Relaxed structures: P-3m1 La2O3(01-11) on P63/mmc CaIn2P2(0001)

2 cells of La2O3(01-11) on 4 of CaIn2P2(0001), with [2-1-10] along [11-20]; the film is strained by +2.8% and +0.4% in the plane and −2.0% along its normal. The learned potential PET-MAD placed the film on the substrate, for up to three pairs of terminations. DFT then relaxed up to 6 Å on each side of the interface, with the rest of the substrate held and the rest of the film rigid, and the same atoms of each slab alone.

The interface (12 Ca, 24 In, 28 La, 42 O and 24 P atoms), relaxed in r2SCAN+rVV10:
130
Lattice="4.0356 0 0 0 13.9797 0 0 0 60.48" pbc="T T F"
In 2.017 1.164 7.935
In 0 4.659 7.935
In 2.017 8.154 7.935
In 0 11.649 7.935
P 0.001 2.332 9.191
P 2.019 5.827 9.191
P 0.001 9.322 9.191
P 2.019 12.817 9.191
Ca 0.002 0.003 10.919
Ca 2.019 3.498 10.919
Ca 0.002 6.993 10.919
Ca 2.019 10.488 10.919
P 2.018 1.165 12.737
P 0 4.66 12.737
P 2.018 8.155 12.737
P 0 11.65 12.737
In 0 2.33 13.913
In 2.018 5.825 13.913
In 0 9.32 13.913
In 2.018 12.815 13.913
In 0 2.33 16.693
In 2.018 5.825 16.693
In 0 9.32 16.693
In 2.018 12.815 16.693
P 2.018 1.165 17.87
P 0 4.66 17.87
P 2.018 8.155 17.87
P 0 11.65 17.87
Ca 0 0 19.659
Ca 2.018 3.495 19.659
Ca 0 6.99 19.659
Ca 2.018 10.485 19.659
P 0 2.33 21.448
P 2.018 5.825 21.448
P 0 9.32 21.448
P 2.018 12.815 21.448
In 2.018 1.165 22.624
In 0 4.66 22.624
In 2.018 8.155 22.624
In 0 11.65 22.624
In 2.018 1.165 25.404
In 0 4.66 25.404
In 2.018 8.155 25.404
In 0 11.65 25.404
P 0 2.33 26.581
P 2.018 5.825 26.581
P 0 9.32 26.581
P 2.018 12.815 26.581
Ca 4.022 0.024 28.351
Ca 2.058 3.486 28.378
Ca 0.015 7.014 28.351
Ca 1.979 10.476 28.378
P 2.019 1.214 30.071
P 2.019 8.204 30.071
P 0.134 4.598 30.276
P 3.904 11.588 30.276
In 2.178 5.92 31.103
In 1.86 12.91 31.103
In 4.017 2.19 31.561
In 0.021 9.18 31.561
O 2.429 5.956 33.186
O 1.611 12.946 33.186
La 0.46 4.772 34.062
La 3.581 11.762 34.062
La 1.549 1.071 34.48
La 2.492 8.061 34.48
O 2.484 3.28 34.604
O 1.558 10.27 34.604
O 3.53 0.034 35.081
O 0.511 7.023 35.081
O 0.667 4.537 36.39
O 3.375 11.527 36.39
La 2.675 3.459 37.001
La 1.367 10.449 37.001
O 1.345 1.349 37.103
O 2.695 8.338 37.102
La 0.749 6.641 37.5
La 3.294 13.631 37.5
O 2.779 5.552 38.209
O 1.263 12.542 38.209
O 3.029 2.813 39.294
O 1.011 9.803 39.294
La 1.013 1.69 39.899
La 3.031 8.679 39.899
O 1.011 6.797 40.189
O 3.029 13.787 40.189
La 3.033 4.913 40.481
La 1.015 11.903 40.481
O 1.014 3.791 41.09
O 3.032 10.781 41.09
O 1.011 1.148 42.201
O 3.029 8.138 42.201
La 3.031 0.025 42.806
La 1.013 7.014 42.806
O 3.029 5.132 43.096
O 1.011 12.122 43.096
La 1.015 3.248 43.388
La 3.033 10.238 43.388
O 3.032 2.126 43.997
O 1.014 9.116 43.997
O 1.011 6.473 45.109
O 3.029 13.463 45.109
La 3.031 5.349 45.713
La 1.013 12.339 45.713
O 1.011 3.467 46.004
O 3.029 10.457 46.004
La 3.033 1.583 46.296
La 1.015 8.573 46.296
O 1.014 0.461 46.905
O 3.032 7.451 46.905
O 3.029 4.776 47.994
O 1.011 11.766 47.994
La 1.011 3.691 48.58
La 3.029 10.681 48.58
O 3.024 1.829 48.972
O 1.006 8.819 48.972
La 3.03 6.899 49.226
La 1.012 13.889 49.226
O 1.013 5.773 49.806
O 3.031 12.763 49.806
O 1.008 3.19 50.864
O 3.026 10.18 50.864
La 3.025 2.089 51.446
La 1.007 9.079 51.446
O 1.011 0.317 51.612
O 3.029 7.307 51.612
La 1.007 5.229 52.064
La 3.025 12.218 52.064
O 3.027 4.147 52.583
O 1.009 11.137 52.583

The strained slab of P-3m1 La2O3(01-11) alone (28 La and 42 O atoms), relaxed in r2SCAN+rVV10:
70
Lattice="4.0356 0 0 0 13.9797 0 0 0 32" pbc="T T F"
O 2.96 6.19 6.475
O 1.081 13.178 6.475
La 0.907 5.12 7.024
La 3.133 12.108 7.024
O 3.252 3.047 7.452
O 0.811 10.036 7.453
La 1.062 1.269 7.608
La 2.979 8.26 7.609
O 3.106 0.18 8.211
O 0.936 7.171 8.212
O 1.064 4.554 9.279
O 2.986 11.544 9.279
La 3.076 3.426 9.868
La 0.974 10.416 9.868
O 1.06 1.517 10.107
O 2.986 8.508 10.108
La 1.036 6.638 10.494
La 3.014 13.628 10.494
O 3.057 5.559 11.106
O 0.993 12.549 11.106
O 3.033 2.859 12.198
O 1.015 9.849 12.198
La 1.017 1.736 12.802
La 3.034 8.725 12.802
O 1.014 6.843 13.093
O 3.032 13.833 13.093
La 3.036 4.959 13.384
La 1.018 11.949 13.384
O 1.018 3.837 13.993
O 3.036 10.827 13.993
O 1.015 1.194 15.105
O 3.033 8.184 15.105
La 3.034 0.07 15.71
La 1.017 7.06 15.71
O 3.032 5.178 16
O 1.014 12.168 16
La 1.018 3.294 16.292
La 3.036 10.284 16.292
O 3.036 2.172 16.901
O 1.018 9.162 16.901
O 1.015 6.519 18.012
O 3.033 13.509 18.012
La 3.034 5.395 18.617
La 1.017 12.385 18.617
O 1.014 3.513 18.907
O 3.032 10.503 18.907
La 3.036 1.629 19.199
La 1.018 8.619 19.199
O 1.018 0.507 19.808
O 3.036 7.497 19.808
O 3.033 4.822 20.898
O 1.015 11.812 20.898
La 1.015 3.737 21.483
La 3.033 10.727 21.483
O 3.028 1.875 21.875
O 1.01 8.865 21.875
La 3.034 6.945 22.13
La 1.016 13.935 22.13
O 1.017 5.819 22.71
O 3.035 12.809 22.71
O 1.012 3.236 23.768
O 3.029 10.226 23.768
La 3.028 2.135 24.349
La 1.01 9.125 24.349
O 1.015 0.363 24.515
O 3.033 7.353 24.515
La 1.011 5.274 24.968
La 3.029 12.264 24.968
O 3.03 4.193 25.487
O 1.012 11.183 25.487
